Relaxed structures: Fm-3m LaH2(111) on R-3m CuAlO2(01-12)

6 cells of LaH2(111) on 5 of CuAlO2(01-12), with [10-1] along [4-3-11]; the film is strained by +2.9% and −2.4% in the plane and +0.1% along its normal. The learned potential PET-MAD placed the film on the substrate, for up to three pairs of terminations. DFT then relaxed up to 6 Å on each side of the interface, with the rest of the substrate held and the rest of the film rigid, and the same atoms of each slab alone.

The interface (40 Al, 40 Cu, 48 H, 24 La and 80 O atoms), relaxed in r2SCAN+rVV10:
232
Lattice="-5.6686 5.8806 0 -8.5029 -5.8806 0 0 0 44.8" pbc="T T F"
O -9.921 -3.063 7.179
O -7.087 -3.063 7.179
O -9.921 2.818 7.179
O -7.087 2.818 7.179
O -4.253 2.818 7.179
Cu -7.086 -4.849 7.668
Al -11.338 -2.09 7.744
Al -8.504 -2.09 7.744
Al -5.669 -2.09 7.744
Cu -9.92 1.032 7.668
Cu -7.086 1.032 7.668
Cu -4.251 1.032 7.668
Cu -1.417 1.032 7.668
Al -8.504 3.791 7.744
Al -5.669 3.791 7.744
O -12.755 -0.794 8.089
O -9.921 -0.794 8.089
O -7.087 -0.794 8.089
O -4.252 -0.794 8.089
O -1.418 -0.794 8.089
O -11.338 -2.34 9.577
O -8.504 -2.34 9.577
O -5.67 -2.34 9.577
O -8.504 3.541 9.577
O -5.67 3.541 9.577
Cu -8.502 -4.128 10.049
Al -12.756 -1.17 10.019
Al -9.921 -1.17 10.019
Al -7.087 -1.17 10.019
Al -4.253 -1.17 10.019
Cu -11.336 1.752 10.049
Cu -8.502 1.752 10.049
Cu -5.668 1.752 10.049
Cu -2.833 1.752 10.049
Al -7.087 4.711 10.019
O -11.338 -0.027 10.527
O -8.503 -0.027 10.527
O -5.669 -0.027 10.527
O -2.835 -0.027 10.527
O -5.669 5.853 10.527
O -9.92 -1.626 11.875
O -7.086 -1.626 11.875
O -4.252 -1.626 11.875
O -7.086 4.255 11.875
O -4.252 4.255 11.875
Cu -9.92 -3.415 12.385
Cu -7.086 -3.415 12.385
Al -11.337 -0.475 12.385
Al -8.503 -0.475 12.385
Al -5.669 -0.475 12.385
Al -2.834 -0.475 12.385
Cu -9.92 2.466 12.385
Cu -7.086 2.465 12.385
Cu -4.252 2.466 12.385
Al -5.669 5.406 12.385
O -12.754 0.677 12.903
O -9.92 0.677 12.903
O -7.086 0.677 12.903
O -4.252 0.677 12.903
O -1.417 0.677 12.903
O -11.337 -0.944 14.224
O -8.503 -0.944 14.224
O -5.669 -0.944 14.224
O -2.834 -0.944 14.224
O -5.669 4.937 14.224
Cu -11.337 -2.732 14.742
Cu -8.503 -2.732 14.742
Cu -5.669 -2.732 14.742
Al -12.754 0.208 14.742
Al -9.92 0.208 14.742
Al -7.086 0.208 14.742
Al -4.252 0.208 14.742
Al -1.417 0.208 14.742
Cu -8.503 3.149 14.742
Cu -5.669 3.149 14.742
O -8.503 -4.521 15.26
O -11.337 1.36 15.26
O -8.503 1.36 15.26
O -5.669 1.36 15.26
O -2.834 1.36 15.26
O -12.754 -0.261 16.582
O -9.92 -0.261 16.582
O -7.086 -0.261 16.582
O -4.252 -0.261 16.582
O -1.417 -0.26 16.582
Al -8.503 -4.989 17.1
Cu -9.92 -2.049 17.1
Cu -7.086 -2.049 17.1
Cu -4.252 -2.049 17.1
Al -11.337 0.891 17.1
Al -8.503 0.891 17.1
Al -5.669 0.891 17.1
Al -2.834 0.891 17.1
Cu -7.086 3.832 17.1
Cu -4.252 3.832 17.1
O -9.92 -3.838 17.618
O -7.086 -3.838 17.618
O -9.92 2.043 17.618
O -7.086 2.043 17.618
O -4.252 2.043 17.618
O -8.503 -5.458 18.939
O -11.337 0.422 18.939
O -8.503 0.422 18.939
O -5.669 0.422 18.939
O -2.834 0.423 18.939
Al -9.92 -4.306 19.457
Al -7.086 -4.306 19.457
Cu -11.337 -1.366 19.457
Cu -8.503 -1.366 19.457
Cu -5.669 -1.366 19.457
Cu -2.834 -1.366 19.457
Al -9.92 1.574 19.457
Al -7.086 1.574 19.457
Al -4.252 1.574 19.457
Cu -5.669 4.515 19.457
O -8.507 -3.156 19.983
O -5.677 -3.157 19.962
O -8.504 2.727 19.965
O -5.669 2.733 19.981
O -2.826 2.73 19.988
O -7.094 -4.78 21.309
O -9.924 1.098 21.294
O -7.084 1.116 21.292
O -4.247 1.124 21.297
O -1.414 1.097 21.319
Cu -4.25 -0.659 21.741
Al -8.512 -3.642 21.838
Al -5.684 -3.639 21.782
Cu -9.925 -0.688 21.847
Cu -7.111 -0.664 21.773
Cu -1.408 -0.689 21.841
Al -8.496 2.249 21.799
Al -5.664 2.281 21.837
Al -2.827 2.262 21.848
Cu -12.746 -0.679 21.867
O -4.262 -2.443 22.217
O -7.104 -2.444 22.275
O -7.106 3.405 22.346
O -9.899 -2.484 22.377
O -4.235 3.408 22.362
O -11.344 1.877 23.642
O -8.575 1.8 23.655
O -5.678 1.771 23.654
O -2.815 1.762 23.706
O -8.442 -4.057 23.759
Al -4.286 -2.776 23.992
Cu -5.608 -0.03 24.028
Al -7.08 -2.766 24.082
Cu -2.861 -0.082 24.094
Al -9.9 -2.907 24.246
Cu -8.561 -0.001 24.183
Cu -11.344 0.062 24.182
Al -7.117 2.923 24.222
Al -4.231 2.979 24.231
Cu -0.057 0.01 24.388
O -2.894 -1.859 24.727
O -5.672 -1.773 24.704
O -11.303 -1.739 24.687
O -5.696 4.015 24.689
O -8.451 -1.764 24.83
H -9.896 -3.502 25.872
H -7.17 2.163 25.912
H -4.194 2.359 25.854
H -0.644 0.103 26.24
H -11.033 1.087 26.306
H -4.378 -0.812 26.854
La -10.364 -1.178 26.982
La -6.573 -0.279 26.957
La -2.831 0.836 27.096
La -5.679 3.755 27.144
La -7.64 -4.211 27.157
La -9.42 2.818 27.166
H -8.788 0.489 27.718
H -6.019 -2.463 27.794
H -12.536 -0.496 27.802
H -5.115 1.424 27.832
H -2.18 -1.397 27.866
H -9.765 -3.387 27.967
H -10.383 -1.131 29.428
H -6.61 -0.179 29.375
H -7.549 -4.093 29.491
H -2.857 0.809 29.471
H -9.472 2.782 29.494
H -5.668 3.76 29.564
La -8.81 0.53 30.235
La -9.778 -3.38 30.286
La -6.004 -2.397 30.267
La -2.196 -1.429 30.304
La -12.582 -0.461 30.272
La -5.072 1.507 30.276
H -8.191 -1.702 31.091
H -4.412 -0.722 31.091
H -0.633 0.258 31.091
H -11.025 1.238 31.091
H -7.246 2.218 31.091
H -3.467 3.198 31.091
H -9.765 -3.387 32.728
H -5.986 -2.407 32.728
H -2.207 -1.427 32.728
H -12.6 -0.447 32.728
H -8.82 0.533 32.728
H -5.041 1.514 32.728
La -8.195 -1.707 33.542
La -4.416 -0.727 33.542
La -0.637 0.253 33.542
La -11.03 1.233 33.542
La -7.251 2.213 33.542
La -3.471 3.194 33.542
H -7.563 -3.957 34.388
H -10.397 -1.017 34.388
H -6.618 -0.037 34.388
H -2.839 0.943 34.388
H -9.452 2.904 34.388
H -5.673 3.884 34.388
H -8.187 -1.689 36.014
H -4.408 -0.709 36.014
H -0.629 0.271 36.014
H -11.021 1.251 36.014
H -7.242 2.231 36.014
H -3.463 3.212 36.014
La -7.564 -3.94 36.731
La -10.398 -1 36.731
La -6.619 -0.02 36.731
La -2.84 0.96 36.731
La -9.453 2.921 36.731
La -5.674 3.901 36.731
H -9.765 -3.257 37.621
H -5.986 -2.277 37.621
H -2.207 -1.296 37.621
H -12.599 -0.316 37.621
H -8.82 0.664 37.621
H -5.041 1.644 37.621

The strained slab of Fm-3m LaH2(111) alone (48 H and 24 La atoms), relaxed in r2SCAN+rVV10:
72
Lattice="-5.6686 5.8806 0 -8.5029 -5.8806 0 0 0 25.6" pbc="T T F"
H -8.251 -1.939 7.088
H -4.472 -0.959 7.088
H -0.692 0.021 7.088
H -11.085 1.001 7.088
H -7.306 1.981 7.088
H -3.527 2.962 7.088
La -7.62 -4.193 8.008
La -10.454 -1.252 8.008
La -6.675 -0.272 8.008
La -2.896 0.708 8.008
La -9.51 2.668 8.008
La -5.731 3.648 8.008
H -9.825 -3.496 8.701
H -6.046 -2.516 8.701
H -2.267 -1.536 8.701
H -12.66 -0.555 8.701
H -8.88 0.425 8.701
H -5.101 1.405 8.701
H -7.623 -4.167 10.342
H -10.457 -1.227 10.342
H -6.678 -0.247 10.342
H -2.899 0.734 10.342
H -9.512 2.694 10.342
H -5.733 3.674 10.342
La -9.828 -3.473 11.156
La -6.048 -2.493 11.156
La -2.269 -1.512 11.156
La -12.662 -0.532 11.156
La -8.883 0.448 11.156
La -5.104 1.428 11.156
H -8.25 -1.79 11.977
H -4.471 -0.81 11.977
H -0.692 0.17 11.977
H -11.085 1.15 11.977
H -7.306 2.13 11.977
H -3.527 3.11 11.977
H -9.825 -3.475 13.614
H -6.046 -2.495 13.614
H -2.266 -1.515 13.614
H -12.659 -0.535 13.614
H -8.88 0.445 13.614
H -5.101 1.425 13.614
La -8.255 -1.795 14.428
La -4.476 -0.815 14.428
La -0.697 0.165 14.428
La -11.089 1.145 14.428
La -7.31 2.125 14.428
La -3.531 3.105 14.428
H -7.622 -4.045 15.274
H -10.456 -1.105 15.274
H -6.677 -0.125 15.274
H -2.898 0.855 15.274
H -9.512 2.815 15.274
H -5.732 3.795 15.274
H -8.246 -1.777 16.9
H -4.467 -0.797 16.9
H -0.688 0.183 16.9
H -11.081 1.163 16.9
H -7.302 2.143 16.9
H -3.523 3.123 16.9
La -7.623 -4.028 17.618
La -10.457 -1.088 17.618
La -6.678 -0.108 17.618
La -2.899 0.872 17.618
La -9.512 2.832 17.618
La -5.733 3.813 17.618
H -9.824 -3.345 18.507
H -6.045 -2.365 18.507
H -2.266 -1.385 18.507
H -12.659 -0.405 18.507
H -8.88 0.575 18.507
H -5.1 1.556 18.507
